Relaxed surfaces of Ba2LuO4 (I4/mmm)

Miller indices refer to the conventional cell with roughly a = 4.3 Å, c = 13.6 Å. A slab's termination, or an adsorbate's site, needn't be the most stable one. Unless it was free, the lattice is the bulk crystal's, which may come from another functional.

A (001) slab with N added as an adsorbate (16 Ba, 8 Lu, 1 N and 32 O atoms, net moment 7.3 μB), relaxed in RPBE with the first 36 atoms held:
57
Lattice="8.7603 0 0 0 8.7603 0 0 0 27.0484" pbc="T T F"
O 3.749 4.379 6.609
O 8.129 4.379 6.609
O 4.282 0.009 6.673
O 8.662 0.009 6.673
Ba 2.342 2.055 6.949
Ba 6.723 2.055 6.949
Ba 2.34 6.701 6.955
Ba 6.72 6.701 6.955
O 2.199 4.376 8.571
O 6.579 4.376 8.571
O 0.029 2.19 8.8
O 4.409 2.19 8.8
O 0.037 6.573 8.785
O 4.418 6.573 8.785
O 2.233 0.005 8.877
O 6.613 0.005 8.877
Lu 0.01 4.385 8.86
Lu 4.391 4.385 8.86
Lu 0.05 8.759 8.921
Lu 4.43 8.759 8.921
Ba 2.24 2.177 10.837
Ba 6.62 2.177 10.837
Ba 2.223 6.599 10.879
Ba 6.603 6.599 10.879
O 4.36 4.382 11.054
O 8.74 4.382 11.054
O 0.045 8.751 11.135
O 4.425 8.751 11.135
O 2.235 2.226 13.388
O 6.615 2.226 13.388
O 2.167 6.568 13.464
O 6.547 6.568 13.464
Ba 0.035 4.359 13.638
Ba 4.415 4.359 13.638
Ba 0.051 0.024 13.686
Ba 4.431 0.024 13.686
O 0.042 2.194 15.584
Lu 6.612 2.204 15.575
Lu 2.182 6.577 15.559
O 6.597 0.011 15.697
Lu 2.238 2.204 15.658
O 4.422 2.21 15.724
O 6.624 4.388 15.743
Lu 6.635 6.577 15.672
O 2.236 4.426 15.943
O 2.249 8.739 15.894
O 4.376 6.574 16
O 0.061 6.594 16.1
Ba 4.581 0.133 17.574
Ba 0.015 0.263 17.588
Ba 0.016 4.145 17.577
Ba 4.572 4.282 17.566
O 6.688 2.171 17.842
O 1.916 2.184 17.887
O 5.972 6.59 17.901
N 1.501 6.581 19.321
O 2.654 6.576 19.666

A (001) slab with H added as an adsorbate (16 Ba, 1 H, 8 Lu and 32 O atoms, net moment 6.4 μB), relaxed in RPBE with the first 36 atoms held:
57
Lattice="8.7603 0 0 0 8.7603 0 0 0 27.0484" pbc="T T F"
O 3.749 4.379 6.609
O 8.129 4.379 6.609
O 4.282 0.009 6.673
O 8.662 0.009 6.673
Ba 2.342 2.055 6.949
Ba 6.723 2.055 6.949
Ba 2.34 6.701 6.955
Ba 6.72 6.701 6.955
O 2.199 4.376 8.571
O 6.579 4.376 8.571
O 0.029 2.19 8.8
O 4.409 2.19 8.8
O 0.037 6.573 8.785
O 4.418 6.573 8.785
O 2.233 0.005 8.877
O 6.613 0.005 8.877
Lu 0.01 4.385 8.86
Lu 4.391 4.385 8.86
Lu 0.05 8.759 8.921
Lu 4.43 8.759 8.921
Ba 2.24 2.177 10.837
Ba 6.62 2.177 10.837
Ba 2.223 6.599 10.879
Ba 6.603 6.599 10.879
O 4.36 4.382 11.054
O 8.74 4.382 11.054
O 0.045 8.751 11.135
O 4.425 8.751 11.135
O 2.235 2.226 13.388
O 6.615 2.226 13.388
O 2.167 6.568 13.464
O 6.547 6.568 13.464
Ba 0.035 4.359 13.638
Ba 4.415 4.359 13.638
Ba 0.051 0.024 13.686
Ba 4.431 0.024 13.686
O 0.042 2.19 15.63
Lu 2.237 2.204 15.614
Lu 6.621 2.202 15.603
Lu 2.18 6.577 15.622
Lu 6.613 6.576 15.647
O 6.585 0.013 15.693
O 4.421 2.207 15.663
O 6.612 4.386 15.745
O 2.225 0.004 15.766
O 2.213 4.398 15.803
O 0.017 6.595 15.929
O 4.383 6.574 15.934
Ba 4.534 0.122 17.55
Ba 4.532 4.291 17.539
Ba 0.142 0.137 17.564
Ba 0.138 4.275 17.552
O 6.543 2.17 17.841
O 2.036 2.186 17.855
O 5.949 6.591 17.899
O 1.781 6.591 18.247
H 2.359 6.585 19.027

A (001) slab (16 Ba, 8 Lu and 32 O atoms, net moment 7.5 μB), relaxed in RPBE with the first 36 atoms held:
56
Lattice="8.7603 0 0 0 8.7603 0 0 0 27.0484" pbc="T T F"
O 3.749 4.379 6.609
O 8.129 4.379 6.609
O 4.282 0.009 6.673
O 8.662 0.009 6.673
Ba 2.342 2.055 6.949
Ba 6.723 2.055 6.949
Ba 2.34 6.701 6.955
Ba 6.72 6.701 6.955
O 2.199 4.376 8.571
O 6.579 4.376 8.571
O 0.029 2.19 8.8
O 4.409 2.19 8.8
O 0.037 6.573 8.785
O 4.418 6.573 8.785
O 2.233 0.005 8.877
O 6.613 0.005 8.877
Lu 0.01 4.385 8.86
Lu 4.391 4.385 8.86
Lu 0.05 8.759 8.921
Lu 4.43 8.759 8.921
Ba 2.24 2.177 10.837
Ba 6.62 2.177 10.837
Ba 2.223 6.599 10.879
Ba 6.603 6.599 10.879
O 4.36 4.382 11.054
O 8.74 4.382 11.054
O 0.045 8.751 11.135
O 4.425 8.751 11.135
O 2.235 2.226 13.388
O 6.615 2.226 13.388
O 2.167 6.568 13.464
O 6.547 6.568 13.464
Ba 0.035 4.359 13.638
Ba 4.415 4.359 13.638
Ba 0.051 0.024 13.686
Ba 4.431 0.024 13.686
Lu 2.245 2.211 15.609
Lu 6.626 2.197 15.609
O 2.455 0.011 15.734
O 6.36 0.008 15.67
O 0.045 1.968 15.653
O 4.425 2.424 15.653
O 1.971 4.39 15.692
Lu 2.197 6.577 15.659
Lu 6.582 6.571 15.662
O 6.844 4.385 15.777
O 4.388 6.335 15.937
O 0.007 6.831 15.933
Ba 4.529 0.126 17.587
Ba 0.184 0.182 17.641
Ba 4.586 4.222 17.629
Ba 0.153 4.281 17.587
O 6.477 2.143 17.853
O 2.097 2.218 17.851
O 1.554 6.598 17.91
O 5.941 6.577 17.905
